Relaxed structures from a DFT study of interstitial O at the Σ9 (114)[1-10] symmetric tilt grain boundary in bcc W; one O atom per 0.21 nm² of boundary, pulled along its normal at 0 K with the lateral lattice held, 34-site bicrystal 4.5 Å across at its narrowest with boundaries 13 Å apart

They can include metastable forms, forms that only their symmetry keeps from distorting, and reference structures, such as a clean host or a free molecule. Many lattices were held, and may come from another functional. Learned potentials proposed many of the starting structures, and made any amorphous part.

A periodic cell (2 O and 34 W atoms), relaxed in r2SCAN with the lattice held, which leaves a compressive stress of 7.0 GPa along z:
36
Lattice="4.487 0 0 -2.2435 4.7592 0 0 0 26.1232" pbc="T T T"
W 3.389 2.259 0.067
W 1.125 4.327 0.651
W 1.085 1.731 1.499
W -1.133 3.855 2.155
W 3.342 1.158 2.907
W 1.108 3.293 3.654
W 1.101 0.644 4.4
W -1.144 2.763 5.114
W 3.345 0.119 5.867
W 1.097 2.237 6.603
W -1.145 4.346 7.336
W 3.338 1.713 8.067
W 1.098 3.838 8.826
W 1.086 1.176 9.527
W -1.181 3.301 10.294
W 3.345 0.627 11.055
W 1.135 2.594 11.708
O -0.27 4.102 12.039
W -1.152 2.501 13.129
W 1.112 0.434 13.713
W 1.152 3.029 14.561
W 3.37 0.906 15.217
W -1.105 3.602 15.969
W 1.129 1.468 16.716
W 1.136 4.117 17.462
W 3.381 1.997 18.175
W -1.108 4.641 18.929
W 1.14 2.523 19.665
W 3.382 0.414 20.397
W -1.101 3.047 21.128
W 1.139 0.922 21.887
W 1.151 3.584 22.588
W 3.418 1.459 23.355
W -1.108 4.134 24.117
W 1.102 2.167 24.77
O 2.507 0.658 25.101

A periodic cell (2 O and 34 W atoms), relaxed in r2SCAN with the lattice held, which leaves a tensile stress of 6.7 GPa along z:
36
Lattice="4.487 0 0 -2.2435 4.7592 0 0 0 26.9069" pbc="T T T"
W 3.39 2.243 0.074
W 1.11 4.337 0.71
W 1.08 1.735 1.554
W -1.144 3.852 2.234
W 3.333 1.166 3.013
W 1.097 3.297 3.773
W 1.091 0.65 4.539
W -1.155 2.771 5.272
W 3.331 0.126 6.045
W 1.085 2.247 6.798
W -1.158 4.358 7.554
W 3.325 1.725 8.3
W 1.085 3.846 9.078
W 1.071 1.193 9.8
W -1.191 3.31 10.598
W 3.324 0.634 11.342
W 1.129 2.604 12.053
O -0.285 4.104 12.38
W -1.153 2.509 13.528
W 1.127 0.415 14.164
W 1.157 3.017 15.006
W 3.382 0.9 15.687
W -1.095 3.586 16.466
W 1.14 1.455 17.227
W 1.146 4.103 17.992
W 3.393 1.981 18.726
W -1.094 4.626 19.498
W 1.152 2.506 20.251
W 3.395 0.395 21.007
W -1.087 3.027 21.753
W 1.153 0.907 22.532
W 1.166 3.559 23.253
W 3.428 1.442 24.052
W -1.087 4.118 24.796
W 1.109 2.148 25.506
O 2.523 0.647 25.834

A periodic cell (2 O and 34 W atoms), relaxed in r2SCAN with the lattice held, which leaves a tensile stress of 17.7 GPa along z:
36
Lattice="4.487 0 0 -2.2435 4.7592 0 0 0 27.6906" pbc="T T T"
W 3.393 2.213 0.085
W 1.1 4.334 0.78
W 1.077 1.728 1.61
W -1.154 3.843 2.314
W 3.327 1.166 3.122
W 1.091 3.295 3.895
W 1.085 0.651 4.679
W -1.162 2.775 5.43
W 3.325 0.13 6.223
W 1.079 2.253 6.991
W -1.164 4.365 7.768
W 3.319 1.733 8.528
W 1.077 3.849 9.326
W 1.064 1.206 10.069
W -1.195 3.314 10.897
W 3.313 0.645 11.623
W 1.129 2.612 12.392
O -0.279 4.107 12.71
W -1.152 2.551 13.93
W 1.141 0.429 14.625
W 1.163 3.036 15.455
W 3.394 0.921 16.159
W -1.086 3.598 16.967
W 1.15 1.469 17.74
W 1.156 4.113 18.524
W 3.402 1.99 19.276
W -1.084 4.635 20.068
W 1.161 2.512 20.836
W 3.404 0.399 21.613
W -1.078 3.032 22.374
W 1.163 0.915 23.171
W 1.176 3.559 23.914
W 3.435 1.45 24.743
W -1.073 4.119 25.469
W 1.111 2.152 26.238
O 2.519 0.657 26.556

A periodic cell (2 O and 34 W atoms), relaxed in r2SCAN with the lattice held, which leaves a tensile stress of 22.2 GPa along z:
36
Lattice="4.487 0 0 -2.2435 4.7592 0 0 0 28.4743" pbc="T T T"
W 3.438 1.871 0.147
W 1.232 3.969 0.897
W 1.184 1.381 1.745
W -1.039 3.511 2.452
W 3.444 0.837 3.284
W 1.199 2.958 4.044
W 1.201 0.313 4.848
W -1.044 2.439 5.601
W 1.199 4.553 6.412
W 1.198 1.919 7.17
W -1.044 4.03 7.97
W 3.443 1.4 8.731
W 1.198 3.506 9.538
W 1.186 0.886 10.28
W -1.08 2.976 11.138
W 3.533 0.398 11.875
W 1.192 2.225 12.784
O -0.042 3.774 12.832
W -1.194 2.895 14.384
W 1.012 0.797 15.135
W 1.061 3.385 15.982
W 3.283 1.255 16.689
W -1.199 3.929 17.521
W 1.046 1.808 18.281
W 1.043 4.453 19.085
W 3.289 2.327 19.838
W 1.046 0.213 20.649
W 1.046 2.847 21.407
W 3.288 0.736 22.207
W -1.199 3.366 22.968
W 1.046 1.261 23.775
W 1.059 3.881 24.516
W 3.325 1.79 25.375
W -1.29 4.368 26.112
W 1.053 2.542 27.021
O 2.285 0.993 27.069

A periodic cell (2 O and 34 W atoms), relaxed in r2SCAN with the lattice held, which leaves a tensile stress of 25.6 GPa along z:
36
Lattice="4.487 0 0 -2.2435 4.7592 0 0 0 29.258" pbc="T T T"
W 3.377 1.748 0.241
W 1.131 3.851 1.031
W 1.112 1.239 1.862
W -1.114 3.373 2.586
W 3.368 0.708 3.429
W 1.124 2.832 4.196
W 1.125 0.186 5.007
W 3.367 2.313 5.761
W 1.122 4.426 6.58
W 1.122 1.794 7.35
W -1.121 3.904 8.16
W 3.36 1.291 8.919
W 1.124 3.389 9.738
W 1.102 0.767 10.503
W -1.137 2.775 11.477
W 3.301 0.166 11.922
O -0.047 3.613 13.131
W 1.31 2.16 13.199
W -1.124 3.012 14.869
W 1.122 0.908 15.66
W 1.141 3.521 16.491
W 3.367 1.387 17.215
W -1.115 4.052 18.058
W 1.128 1.928 18.825
W 1.127 4.574 19.635
W -1.114 2.447 20.39
W 1.13 0.334 21.209
W 1.131 2.966 21.98
W 3.373 0.856 22.789
W -1.108 3.469 23.548
W 1.128 1.371 24.367
W 1.15 3.993 25.132
W 3.39 1.984 26.106
W -1.049 4.594 26.551
O 2.299 1.146 27.761
W 0.943 2.599 27.828

A periodic cell (2 O and 34 W atoms), relaxed in r2SCAN with the lattice held, which leaves a tensile stress of 27.0 GPa along z:
36
Lattice="4.487 0 0 -2.2435 4.7592 0 0 0 29.6498" pbc="T T T"
W 3.333 1.688 0.287
W 1.068 3.814 1.095
W 1.069 1.182 1.92
W -1.163 3.315 2.653
W 3.32 0.655 3.5
W 1.077 2.78 4.27
W 1.078 0.135 5.084
W 3.32 2.261 5.842
W 1.076 4.373 6.662
W 1.075 1.742 7.436
W -1.167 3.852 8.248
W 3.314 1.24 9.017
W 1.078 3.333 9.828
W 1.056 0.712 10.603
W -1.172 2.685 11.664
W 3.241 0.075 12.002
O -0.017 3.517 13.285
W 1.351 2.08 13.419
W -1.08 3.073 15.113
W 1.185 0.946 15.921
W 1.185 3.579 16.746
W 3.416 1.446 17.478
W -1.067 4.105 18.325
W 1.176 1.98 19.095
W 1.175 4.626 19.909
W -1.067 2.499 20.667
W 1.178 0.387 21.487
W 1.178 3.018 22.261
W 3.42 0.907 23.073
W -1.061 3.519 23.842
W 1.175 1.427 24.653
W 1.198 4.048 25.428
W 3.426 2.075 26.487
W -0.988 4.684 26.826
O 2.271 1.242 28.109
W 0.903 2.679 28.243

A periodic cell (2 O and 34 W atoms), relaxed in r2SCAN with the lattice held, which leaves a tensile stress of 27.8 GPa along z:
36
Lattice="4.487 0 0 -2.2435 4.7592 0 0 0 29.8457" pbc="T T T"
W 3.309 1.656 0.313
W 1.039 3.795 1.121
W 1.047 1.152 1.946
W -1.188 3.285 2.684
W 3.296 0.627 3.534
W 1.053 2.753 4.304
W 1.053 0.108 5.119
W 3.296 2.234 5.88
W 1.051 4.347 6.7
W 1.051 1.716 7.477
W -1.192 3.827 8.291
W 3.29 1.215 9.065
W 1.053 3.305 9.872
W 1.032 0.685 10.653
W -1.194 2.643 11.755
W 3.216 0.033 12.048
O -0.008 3.472 13.361
W 1.361 2.04 13.516
W -1.053 3.097 15.235
W 1.217 0.959 16.043
W 1.209 3.602 16.869
W 3.443 1.468 17.606
W -1.04 4.126 18.456
W 1.203 2 19.226
W 1.203 4.646 20.042
W -1.04 2.519 20.802
W 1.205 0.406 21.623
W 1.205 3.038 22.399
W 3.448 0.926 23.213
W -1.034 3.539 23.987
W 1.203 1.449 24.794
W 1.224 4.069 25.575
W 3.45 2.112 26.677
W -0.959 4.722 26.97
O 2.265 1.283 28.284
W 0.896 2.715 28.439

A periodic cell (2 O and 34 W atoms), relaxed in PBEsol with the lattice held, which leaves a compressive stress of 6.8 GPa along z:
36
Lattice="4.4637 0 0 -2.2319 4.7345 0 0 0 25.9875" pbc="T T T"
W 3.373 2.244 0.059
W 1.125 4.293 0.628
W 1.089 1.705 1.479
W -1.117 3.824 2.141
W 3.333 1.143 2.882
W 1.112 3.265 3.624
W 1.104 0.63 4.368
W -1.129 2.739 5.08
W 3.337 0.108 5.828
W 1.101 2.217 6.559
W -1.129 4.313 7.29
W 3.33 1.694 8.018
W 1.102 3.81 8.773
W 1.091 1.164 9.465
W -1.165 3.281 10.234
W 3.339 0.616 10.999
W 1.134 2.576 11.638
O -0.271 4.085 11.969
W -1.142 2.484 13.053
W 1.106 0.434 13.621
W 1.142 3.022 14.473
W 3.349 0.903 15.135
W -1.101 3.584 15.876
W 1.12 1.462 16.618
W 1.127 4.097 17.362
W 3.36 1.989 18.074
W -1.106 4.619 18.822
W 1.131 2.511 19.553
W 3.36 0.414 20.284
W -1.099 3.033 21.012
W 1.13 0.918 21.766
W 1.141 3.564 22.459
W 3.396 1.447 23.228
W -1.107 4.111 23.993
W 1.098 2.152 24.631
O 2.502 0.642 24.963

A periodic cell (2 O and 34 W atoms), relaxed in PBEsol with the lattice held, which leaves a tensile stress of 7.0 GPa along z:
36
Lattice="4.4637 0 0 -2.2319 4.7345 0 0 0 26.7671" pbc="T T T"
W 3.365 2.239 0.067
W 1.101 4.311 0.682
W 1.075 1.718 1.533
W -1.138 3.829 2.219
W 3.315 1.159 2.986
W 1.093 3.276 3.742
W 1.086 0.643 4.506
W -1.148 2.753 5.238
W 3.317 0.122 6.005
W 1.082 2.233 6.753
W -1.148 4.331 7.507
W 3.311 1.712 8.251
W 1.083 3.821 9.025
W 1.07 1.185 9.738
W -1.18 3.293 10.539
W 3.311 0.626 11.288
W 1.121 2.586 11.982
O -0.292 4.09 12.313
W -1.149 2.491 13.451
W 1.115 0.419 14.066
W 1.14 3.012 14.917
W 3.353 0.901 15.603
W -1.1 3.572 16.37
W 1.123 1.453 17.126
W 1.13 4.087 17.89
W 3.363 1.977 18.622
W -1.102 4.608 19.389
W 1.133 2.497 20.137
W 3.364 0.399 20.891
W -1.096 3.018 21.634
W 1.133 0.908 22.409
W 1.146 3.545 23.121
W 3.396 1.436 23.923
W -1.095 4.104 24.672
W 1.095 2.143 25.366
O 2.508 0.64 25.697

A periodic cell (2 O and 34 W atoms), relaxed in PBEsol with the lattice held, which leaves a tensile stress of 18.1 GPa along z:
36
Lattice="4.4637 0 0 -2.2319 4.7345 0 0 0 27.5467" pbc="T T T"
W 3.367 2.214 0.078
W 1.089 4.311 0.748
W 1.072 1.714 1.591
W -1.148 3.822 2.301
W 3.308 1.161 3.095
W 1.084 3.276 3.865
W 1.077 0.645 4.648
W -1.157 2.758 5.4
W 3.306 0.127 6.184
W 1.072 2.24 6.949
W -1.159 4.34 7.725
W 3.3 1.721 8.484
W 1.071 3.827 9.275
W 1.057 1.199 10.01
W -1.19 3.301 10.843
W 3.291 0.633 11.575
W 1.115 2.595 12.323
O -0.301 4.091 12.655
W -1.151 2.508 13.851
W 1.127 0.41 14.522
W 1.145 3.007 15.364
W 3.364 0.9 16.074
W -1.092 3.561 16.868
W 1.132 1.446 17.638
W 1.139 4.077 18.421
W 3.373 1.965 19.173
W -1.091 4.596 19.958
W 1.143 2.483 20.722
W 3.375 0.383 21.498
W -1.085 3.002 22.257
W 1.145 0.896 23.048
W 1.159 3.524 23.784
W 3.405 1.422 24.617
W -1.075 4.089 25.348
W 1.1 2.127 26.096
O 2.516 0.631 26.428

A periodic cell (2 O and 34 W atoms), relaxed in PBEsol with the lattice held, which leaves a tensile stress of 23.1 GPa along z:
36
Lattice="4.4637 0 0 -2.2319 4.7345 0 0 0 28.3264" pbc="T T T"
W 3.408 1.888 0.132
W 1.212 3.975 0.888
W 1.163 1.399 1.711
W -1.051 3.514 2.43
W 3.405 0.852 3.247
W 1.174 2.962 4.014
W 1.176 0.332 4.811
W -1.059 2.445 5.567
W 1.173 4.549 6.371
W 1.172 1.928 7.13
W -1.059 4.028 7.926
W 3.402 1.411 8.688
W 1.168 3.506 9.488
W 1.159 0.896 10.231
W -1.094 2.983 11.084
W 3.455 0.378 11.813
W 1.181 2.245 12.687
O -0.088 3.779 12.786
W -1.194 2.827 14.295
W 1.002 0.74 15.051
W 1.051 3.315 15.874
W 3.265 1.201 16.593
W -1.192 3.863 17.41
W 1.039 1.753 18.177
W 1.037 4.383 18.974
W 3.272 2.27 19.73
W 1.04 0.167 20.534
W 1.041 2.788 21.293
W 3.272 0.687 22.089
W -1.189 3.305 22.851
W 1.045 1.21 23.651
W 1.054 3.82 24.394
W 3.307 1.733 25.248
W -1.242 4.338 25.975
O 2.301 0.936 26.949
W 1.032 2.47 26.851

A periodic cell (2 O and 34 W atoms), relaxed in PBEsol with the lattice held, which leaves a tensile stress of 27.4 GPa along z:
36
Lattice="4.4637 0 0 -2.2319 4.7345 0 0 0 29.106" pbc="T T T"
W 3.379 1.776 0.196
W 1.164 3.862 0.991
W 1.132 1.271 1.822
W -1.082 3.39 2.55
W 3.375 0.736 3.383
W 1.144 2.846 4.156
W 1.145 0.216 4.965
W -1.089 2.33 5.724
W 1.143 4.434 6.54
W 1.141 1.814 7.31
W -1.09 3.914 8.116
W 3.369 1.309 8.883
W 1.141 3.398 9.694
W 1.121 0.788 10.461
W -1.116 2.816 11.387
W 3.33 0.199 11.919
W 1.253 2.165 13.094
O -0.079 3.645 13.078
W -1.16 2.943 14.751
W 1.055 0.856 15.546
W 1.086 3.447 16.377
W 3.3 1.328 17.105
W -1.157 3.981 17.938
W 1.074 1.872 18.711
W 1.072 4.502 19.52
W 3.306 2.388 20.279
W 1.075 0.284 21.095
W 1.076 2.904 21.865
W 3.307 0.803 22.672
W -1.152 3.409 23.437
W 1.076 1.32 24.249
W 1.095 3.929 25.016
W 3.332 1.899 25.94
W -1.115 4.516 26.476
O 2.297 1.07 27.631
W 0.966 2.551 27.645

A periodic cell (2 O and 34 W atoms), relaxed in PBEsol with the lattice held, which leaves a tensile stress of 29.6 GPa along z:
36
Lattice="4.4637 0 0 -2.2319 4.7345 0 0 0 29.8856" pbc="T T T"
W 3.278 1.662 0.3
W 1.021 3.781 1.113
W 1.028 1.154 1.934
W -1.196 3.272 2.679
W 3.264 0.627 3.518
W 1.033 2.74 4.294
W 1.033 0.109 5.108
W 3.263 2.223 5.874
W 1.031 4.328 6.689
W 1.031 1.708 7.468
W -1.2 3.813 8.277
W 3.259 1.21 9.067
W 1.032 3.289 9.857
W 1.011 0.676 10.649
W -1.195 2.629 11.748
W 3.175 0.009 12.05
O -0.029 3.443 13.372
W 1.347 2.014 13.522
W -1.057 3.049 15.241
W 1.2 0.929 16.055
W 1.192 3.555 16.876
W 3.417 1.438 17.621
W -1.043 4.083 18.46
W 1.188 1.97 19.235
W 1.188 4.601 20.05
W -1.043 2.487 20.816
W 1.19 0.382 21.631
W 1.19 3.002 22.41
W 3.421 0.898 23.219
W -1.038 3.5 24.009
W 1.189 1.422 24.799
W 1.21 4.036 25.592
W 3.416 2.083 26.692
W -0.955 4.703 26.992
O 2.249 1.268 28.315
W 0.873 2.698 28.466

A periodic cell (2 O and 34 W atoms), relaxed in RPBE with the lattice held, which leaves a compressive stress of 6.6 GPa along z:
36
Lattice="4.5238 0 0 -2.2619 4.7982 0 0 0 26.3371" pbc="T T T"
W 3.42 2.272 0.065
W 1.141 4.35 0.654
W 1.099 1.732 1.507
W -1.136 3.875 2.172
W 3.375 1.158 2.927
W 1.124 3.308 3.68
W 1.117 0.638 4.432
W -1.146 2.775 5.151
W 3.379 0.108 5.91
W 1.113 2.245 6.651
W -1.147 4.37 7.39
W 3.372 1.716 8.127
W 1.114 3.858 8.892
W 1.103 1.175 9.597
W -1.185 3.318 10.371
W 3.383 0.624 11.139
W 1.149 2.604 11.798
O -0.27 4.131 12.133
W -1.161 2.513 13.234
W 1.119 0.435 13.823
W 1.16 3.053 14.676
W 3.395 0.91 15.341
W -1.116 3.628 16.096
W 1.135 1.478 16.849
W 1.143 4.148 17.601
W 3.406 2.011 18.32
W -1.12 4.677 19.079
W 1.146 2.54 19.82
W 3.406 0.415 20.558
W -1.114 3.069 21.295
W 1.145 0.927 22.06
W 1.156 3.61 22.765
W 3.444 1.468 23.539
W -1.125 4.161 24.307
W 1.11 2.181 24.966
O 2.529 0.654 25.301

A periodic cell (2 O and 34 W atoms), relaxed in RPBE with the lattice held, which leaves a tensile stress of 5.9 GPa along z:
36
Lattice="4.5238 0 0 -2.2619 4.7982 0 0 0 27.1272" pbc="T T T"
W 3.419 2.263 0.073
W 1.125 4.366 0.715
W 1.093 1.741 1.562
W -1.149 3.877 2.252
W 3.365 1.168 3.034
W 1.112 3.315 3.8
W 1.105 0.646 4.573
W -1.16 2.785 5.312
W 3.364 0.119 6.09
W 1.1 2.257 6.848
W -1.161 4.385 7.61
W 3.358 1.731 8.361
W 1.099 3.867 9.146
W 1.086 1.194 9.872
W -1.197 3.327 10.678
W 3.361 0.633 11.428
W 1.14 2.614 12.146
O -0.286 4.133 12.478
W -1.165 2.521 13.637
W 1.129 0.418 14.279
W 1.161 3.043 15.126
W 3.403 0.907 15.816
W -1.11 3.615 16.598
W 1.143 1.469 17.364
W 1.15 4.137 18.137
W 3.414 1.998 18.876
W -1.11 4.664 19.654
W 1.155 2.526 20.411
W 3.416 0.399 21.173
W -1.104 3.052 21.925
W 1.155 0.916 22.71
W 1.168 3.589 23.435
W 3.451 1.456 24.242
W -1.106 4.15 24.991
W 1.114 2.169 25.709
O 2.541 0.65 26.041

A periodic cell (2 O and 34 W atoms), relaxed in RPBE with the lattice held, which leaves a tensile stress of 15.7 GPa along z:
36
Lattice="4.5238 0 0 -2.2619 4.7982 0 0 0 27.9173" pbc="T T T"
W 3.428 2.221 0.084
W 1.127 4.349 0.789
W 1.096 1.722 1.62
W -1.152 3.855 2.332
W 3.365 1.154 3.143
W 1.111 3.299 3.922
W 1.104 0.633 4.713
W -1.161 2.774 5.47
W 3.362 0.107 6.268
W 1.098 2.247 7.041
W -1.164 4.376 7.824
W 3.355 1.722 8.591
W 1.095 3.854 9.393
W 1.081 1.189 10.14
W -1.198 3.314 10.977
W 3.352 0.625 11.709
W 1.142 2.602 12.485
O -0.274 4.117 12.806
W -1.165 2.555 14.044
W 1.136 0.427 14.748
W 1.166 3.054 15.579
W 3.415 0.922 16.292
W -1.102 3.623 17.102
W 1.152 1.479 17.881
W 1.159 4.144 18.672
W 3.424 2.004 19.429
W -1.099 4.67 20.226
W 1.165 2.53 20.999
W 3.426 0.401 21.783
W -1.093 3.055 22.549
W 1.167 0.923 23.352
W 1.182 3.587 24.099
W 3.461 1.462 24.935
W -1.089 4.151 25.668
W 1.12 2.174 26.444
O 2.537 0.659 26.764

A periodic cell (2 O and 34 W atoms), relaxed in RPBE with the lattice held, which leaves a tensile stress of 20.1 GPa along z:
36
Lattice="4.5238 0 0 -2.2619 4.7982 0 0 0 28.7075" pbc="T T T"
W 3.469 1.901 0.15
W 1.244 4.008 0.907
W 1.19 1.396 1.754
W -1.05 3.541 2.471
W 3.466 0.843 3.306
W 1.205 2.98 4.075
W 1.207 0.313 4.884
W -1.058 2.455 5.644
W 1.204 4.586 6.461
W 1.203 1.931 7.226
W -1.057 4.059 8.032
W 3.465 1.407 8.799
W 1.201 3.528 9.613
W 1.19 0.884 10.362
W -1.098 2.987 11.227
W 3.54 0.376 11.953
W 1.2 2.236 12.881
O -0.057 3.796 12.947
W -1.21 2.879 14.504
W 1.016 0.772 15.262
W 1.07 3.383 16.109
W 3.31 1.238 16.825
W -1.207 3.937 17.661
W 1.055 1.799 18.43
W 1.053 4.466 19.239
W 3.317 2.324 19.999
W 1.056 0.193 20.816
W 1.056 2.849 21.58
W 3.317 0.721 22.386
W -1.206 3.373 23.153
W 1.058 1.252 23.967
W 1.07 3.895 24.716
W 3.357 1.791 25.581
W -1.286 4.4 26.311
W 1.062 2.545 27.234
O 2.315 0.982 27.3

A periodic cell (2 O and 34 W atoms), relaxed in RPBE with the lattice held, which leaves a tensile stress of 23.2 GPa along z:
36
Lattice="4.5238 0 0 -2.2619 4.7982 0 0 0 29.4976" pbc="T T T"
W 3.408 1.795 0.244
W 1.142 3.902 1.037
W 1.116 1.27 1.874
W -1.126 3.418 2.604
W 3.392 0.728 3.453
W 1.13 2.867 4.226
W 1.131 0.199 5.044
W 3.391 2.342 5.805
W 1.129 4.472 6.631
W 1.128 1.817 7.406
W -1.133 3.945 8.222
W 3.385 1.308 8.99
W 1.131 3.42 9.813
W 1.107 0.775 10.587
W -1.154 2.801 11.559
W 3.327 0.165 12.022
W 1.3 2.172 13.298
O -0.061 3.65 13.25
W -1.156 2.988 14.989
W 1.11 0.882 15.781
W 1.137 3.514 16.618
W 3.38 1.366 17.347
W -1.138 4.056 18.197
W 1.124 1.917 18.97
W 1.123 4.586 19.788
W -1.136 2.443 20.549
W 1.127 0.313 21.374
W 1.128 2.968 22.149
W 3.389 0.841 22.966
W -1.129 3.477 23.734
W 1.126 1.366 24.556
W 1.15 4.011 25.33
W 3.41 1.989 26.31
W -1.066 4.625 26.763
O 2.313 1.14 27.998
W 0.95 2.617 28.051

A periodic cell (2 O and 34 W atoms), relaxed in RPBE with the lattice held, which leaves a tensile stress of 24.3 GPa along z:
36
Lattice="4.5238 0 0 -2.2619 4.7982 0 0 0 29.8926" pbc="T T T"
W 3.369 1.739 0.299
W 1.082 3.863 1.103
W 1.075 1.211 1.935
W -1.172 3.358 2.673
W 3.347 0.673 3.526
W 1.086 2.813 4.3
W 1.086 0.145 5.121
W 3.346 2.287 5.885
W 1.083 4.417 6.711
W 1.083 1.762 7.489
W -1.178 3.89 8.309
W 3.34 1.256 9.088
W 1.086 3.361 9.9
W 1.062 0.716 10.685
W -1.186 2.703 11.747
W 3.262 0.067 12.096
O -0.025 3.547 13.404
W 1.353 2.09 13.523
W -1.106 3.047 15.245
W 1.181 0.923 16.048
W 1.187 3.574 16.881
W 3.434 1.427 17.619
W -1.085 4.112 18.472
W 1.176 1.972 19.246
W 1.176 4.641 20.068
W -1.084 2.498 20.832
W 1.179 0.368 21.658
W 1.179 3.023 22.436
W 3.44 0.895 23.256
W -1.078 3.53 24.034
W 1.176 1.424 24.846
W 1.199 4.069 25.632
W 3.447 2.082 26.695
W -1 4.717 27.043
O 2.286 1.238 28.351
W 0.909 2.696 28.471

A periodic cell (2 O and 34 W atoms), relaxed in RPBE with the lattice held, which leaves a tensile stress of 24.9 GPa along z:
36
Lattice="4.5238 0 0 -2.2619 4.7982 0 0 0 30.0902" pbc="T T T"
W 3.339 1.711 0.337
W 1.045 3.848 1.135
W 1.048 1.185 1.969
W -1.203 3.332 2.71
W 3.317 0.648 3.566
W 1.056 2.789 4.34
W 1.056 0.121 5.163
W 3.316 2.263 5.929
W 1.053 4.393 6.755
W 1.053 1.738 7.535
W -1.208 3.867 8.355
W 3.311 1.231 9.141
W 1.056 3.335 9.947
W 1.033 0.688 10.74
W -1.212 2.659 11.844
W 3.231 0.022 12.146
O -0.018 3.497 13.484
W 1.362 2.046 13.624
W -1.081 3.081 15.382
W 1.212 0.943 16.179
W 1.209 3.606 17.013
W 3.46 1.459 17.755
W -1.059 4.143 18.61
W 1.202 2.002 19.384
W 1.202 4.67 20.207
W -1.058 2.528 20.974
W 1.204 0.398 21.8
W 1.204 3.053 22.579
W 3.465 0.925 23.399
W -1.053 3.56 24.185
W 1.201 1.457 24.991
W 1.224 4.103 25.784
W 3.469 2.132 26.889
W -0.974 4.769 27.19
O 2.274 1.294 28.529
W 0.895 2.745 28.671
